Relaxed structures: R-3m RbNdO2(10-14) on I222 Ag2BaSnSe4(001)

2 cells of RbNdO2(10-14) on 1 of Ag2BaSnSe4(001), with [1-210] along [100]; the film is strained by −1.8% and −3.5% in the plane and +2.6% along its normal. The learned potential PET-MAD placed the film on the substrate, for up to three pairs of terminations. DFT then relaxed up to 6 Å on each side of the interface, with the rest of the substrate held and the rest of the film rigid, and the same atoms of each slab alone.

The interface (12 Ag, 6 Ba, 14 Nd, 28 O, 14 Rb, 24 Se and 6 Sn atoms), relaxed in r2SCAN+rVV10:
104
Lattice="7.139 0 0 0 7.4785 0 0 0 57.6" pbc="T T F"
Se 5.136 1.505 6.69
Se 1.985 5.999 6.688
Ag 7.13 0.016 6.84
Sn 3.562 0.009 8.014
Ba 7.136 3.743 8.301
Se 2.142 1.494 9.568
Se 4.992 6.001 9.557
Ag 0.001 0.003 9.764
Ag 3.571 3.747 10.803
Se 5.676 2.244 10.897
Se 1.458 5.241 10.896
Ba 3.57 0 12.33
Sn 0 3.739 12.33
Se 1.465 2.261 13.783
Ag 3.57 3.739 13.822
Se 5.674 5.218 13.783
Ag 0 0 15.013
Se 5.034 1.479 15.052
Se 2.105 6 15.052
Sn 3.57 0 16.505
Ba 0 3.739 16.505
Ag 0 0 17.996
Se 2.105 1.479 17.957
Se 5.034 6 17.957
Se 5.674 2.261 19.227
Ag 3.57 3.739 19.188
Se 1.465 5.218 19.227
Ba 3.57 0 20.679
Sn 0 3.739 20.679
Se 1.465 2.261 22.132
Se 5.674 5.218 22.132
Ag 3.57 3.739 22.171
Ag 0 0 23.362
Se 5.034 1.479 23.401
Se 2.105 6 23.401
Sn 3.57 0 24.854
Ba 0 3.739 24.854
Se 2.096 1.479 26.301
Se 5.013 5.993 26.313
Ag 7.136 7.46 26.394
Ag 3.552 3.775 27.549
Se 5.66 2.256 27.645
Se 1.411 5.223 27.742
Ba 3.551 0.05 29
Sn 7.097 3.691 29.207
Se 5.486 5.209 30.485
Se 1.479 2.216 30.636
Ag 3.468 3.732 30.556
Rb 0.918 6.08 33.259
O 2.78 0.872 33.476
O 6.331 0.859 33.742
Rb 4.551 6.122 33.678
Nd 0.972 2.325 33.874
Nd 4.565 2.353 33.877
O 6.347 3.929 34.104
O 2.765 3.957 34.084
O 0.993 2.45 36.181
O 4.531 2.445 36.151
Rb 2.744 0.243 36.466
Rb 6.34 0.263 36.515
Nd 2.753 4.046 36.469
Nd 6.339 4.038 36.478
O 0.971 5.567 36.83
O 4.549 5.568 36.813
O 2.761 3.982 38.898
O 6.331 3.982 38.898
Rb 0.974 1.871 39.217
Rb 4.544 1.871 39.217
Nd 0.975 5.606 39.213
Nd 4.544 5.606 39.213
O 2.758 7.233 39.53
O 6.327 7.233 39.53
O 0.976 5.625 41.614
O 4.546 5.625 41.614
Rb 2.759 3.514 41.933
Rb 6.329 3.514 41.933
Nd 2.759 7.249 41.929
Nd 6.329 7.249 41.929
O 0.973 1.398 42.247
O 4.543 1.398 42.247
O 2.761 7.268 44.33
O 6.331 7.268 44.33
Nd 0.975 1.413 44.645
Nd 4.544 1.413 44.645
Rb 0.974 5.157 44.649
Rb 4.544 5.157 44.649
O 2.758 3.041 44.963
O 6.327 3.041 44.963
O 0.978 1.481 47.09
O 4.547 1.481 47.09
Nd 2.759 3.021 47.476
Nd 6.328 3.021 47.476
Rb 2.764 6.821 47.466
Rb 6.334 6.821 47.466
O 0.974 4.631 47.796
O 4.544 4.631 47.796
O 2.761 3.159 49.901
O 6.331 3.159 49.901
Nd 0.973 4.816 50.142
Nd 4.543 4.816 50.142
O 2.759 6.304 50.293
O 6.329 6.304 50.293
Rb 0.983 1.019 50.621
Rb 4.553 1.019 50.621

The strained slab of R-3m RbNdO2(10-14) alone (14 Nd, 28 O and 14 Rb atoms), relaxed in r2SCAN+rVV10:
56
Lattice="7.139 0 0 0 7.4785 0 0 0 30.72" pbc="T T F"
Rb 4.513 6.105 6.845
Rb 0.944 6.105 6.851
O 2.728 0.85 7.128
O 6.297 0.85 7.129
Nd 0.943 2.318 7.348
Nd 4.513 2.318 7.348
O 2.728 3.946 7.501
O 6.297 3.946 7.5
O 0.943 2.485 9.611
O 4.513 2.485 9.611
Rb 2.728 0.28 9.934
Rb 6.296 0.281 9.937
Nd 2.728 4.086 9.896
Nd 6.297 4.087 9.896
O 0.943 5.601 10.241
O 4.512 5.601 10.242
O 2.728 4.031 12.326
O 6.298 4.031 12.326
Rb 0.942 1.919 12.645
Rb 4.511 1.919 12.645
Nd 0.942 5.654 12.641
Nd 4.511 5.654 12.641
O 2.725 7.282 12.959
O 6.295 7.282 12.959
O 0.944 5.674 15.043
O 4.513 5.674 15.043
Rb 2.726 3.562 15.361
Rb 6.296 3.562 15.361
Nd 2.727 7.297 15.357
Nd 6.296 7.297 15.357
O 0.94 1.446 15.675
O 4.51 1.446 15.675
O 2.728 7.317 17.759
O 6.298 7.317 17.759
Nd 0.942 1.462 18.074
Nd 4.511 1.462 18.074
Rb 0.942 5.205 18.078
Rb 4.511 5.205 18.078
O 2.725 3.089 18.392
O 6.295 3.089 18.392
O 0.945 1.53 20.518
O 4.515 1.53 20.518
Nd 2.726 3.07 20.904
Nd 6.295 3.07 20.904
Rb 2.732 6.87 20.895
Rb 6.301 6.87 20.895
O 0.942 4.679 21.224
O 4.511 4.679 21.224
O 2.729 3.208 23.33
O 6.298 3.208 23.33
Nd 0.941 4.865 23.571
Nd 4.51 4.865 23.571
O 2.726 6.353 23.721
O 6.296 6.353 23.721
Rb 0.951 1.068 24.049
Rb 4.52 1.068 24.049
